Relaxed structures: P42/nmc HfO2(101) on P-3m1 Ge2As2Te5(0001)

2 cells of HfO2(101) on 3 of Ge2As2Te5(0001), with [1-1-1] along [1-100]; the film is strained by −0.1% and −1.6% in the plane and +1.7% along its normal. The learned potential PET-MAD placed the film on the substrate, for up to three pairs of terminations. DFT then relaxed up to 6 Å on each side of the interface, with the rest of the substrate held and the rest of the film rigid, and the same atoms of each slab alone.

The strained slab of P42/nmc HfO2(101) alone (28 Hf and 56 O atoms), relaxed in r2SCAN+rVV10:
84
Lattice="0 7.1205 0 -6.1665 -3.5602 0 0 0 33.6" pbc="T T F"
O -5.372 1.936 7.034
O -2.292 3.714 7.035
O -5.274 -1.866 7.224
O -2.191 -0.087 7.224
Hf -3.253 -1.798 7.891
Hf -0.17 -0.019 7.891
Hf -3.304 1.787 7.949
Hf -0.22 3.564 7.95
O -4.402 0.163 8.572
O -1.318 1.942 8.57
O -4.205 3.437 8.782
O -1.12 5.217 8.781
O -3.331 -1.644 9.963
O -0.249 0.136 9.964
O -3.172 1.6 10.206
O -0.089 3.379 10.205
Hf -4.284 -0.037 10.844
Hf -1.201 1.743 10.844
Hf -4.275 3.519 10.833
Hf -1.192 5.3 10.832
O -5.394 1.898 11.449
O -2.311 3.679 11.45
O -5.196 -1.985 11.721
O -2.114 -0.205 11.721
O -4.351 0.102 12.924
O -1.267 1.882 12.924
O -4.142 3.294 13.226
O -1.059 5.074 13.226
Hf -5.258 -1.891 13.785
Hf -2.174 -0.111 13.785
Hf -5.276 1.697 13.851
Hf -2.192 3.477 13.851
O -3.311 -1.703 14.419
O -0.228 0.077 14.419
O -3.097 1.486 14.713
O -0.014 3.267 14.713
O -5.348 1.83 15.906
O -2.265 3.61 15.906
O -5.14 -2.098 16.208
O -2.057 -0.318 16.208
Hf -3.172 1.618 16.767
Hf -0.089 3.398 16.767
Hf -3.19 5.205 16.833
Hf -0.107 6.985 16.833
O -4.309 0.026 17.401
O -1.226 1.806 17.401
O -4.095 3.215 17.695
O -1.012 4.995 17.695
O -3.263 -1.782 18.888
O -0.18 -0.002 18.888
O -6.138 -0.37 19.19
O -3.054 1.41 19.19
Hf -4.17 3.346 19.749
Hf -1.087 5.126 19.749
Hf -4.188 -0.187 19.815
Hf -1.105 1.593 19.815
O -5.307 1.754 20.383
O -2.224 3.534 20.383
O -5.093 -2.177 20.677
O -2.01 -0.397 20.677
O -4.244 -0.087 21.875
O -1.161 1.693 21.875
O -4.052 3.139 22.152
O -0.969 4.919 22.152
Hf -5.168 -2.048 22.759
Hf -2.085 -0.268 22.759
Hf -5.172 1.518 22.766
Hf -2.089 3.298 22.766
O -3.198 5.225 23.396
O -0.115 7.005 23.396
O -6.102 -0.436 23.643
O -3.019 1.345 23.643
O -5.233 1.615 24.814
O -2.15 3.395 24.814
O -5.044 -2.254 25.039
O -1.961 -0.474 25.039
Hf -3.108 1.494 25.716
Hf -6.149 3.239 25.658
Hf -0.025 3.275 25.716
Hf -3.065 5.019 25.658
O -4.174 -0.206 26.383
O -1.091 1.574 26.383
O -4.054 3.11 26.581
O -0.971 4.89 26.581
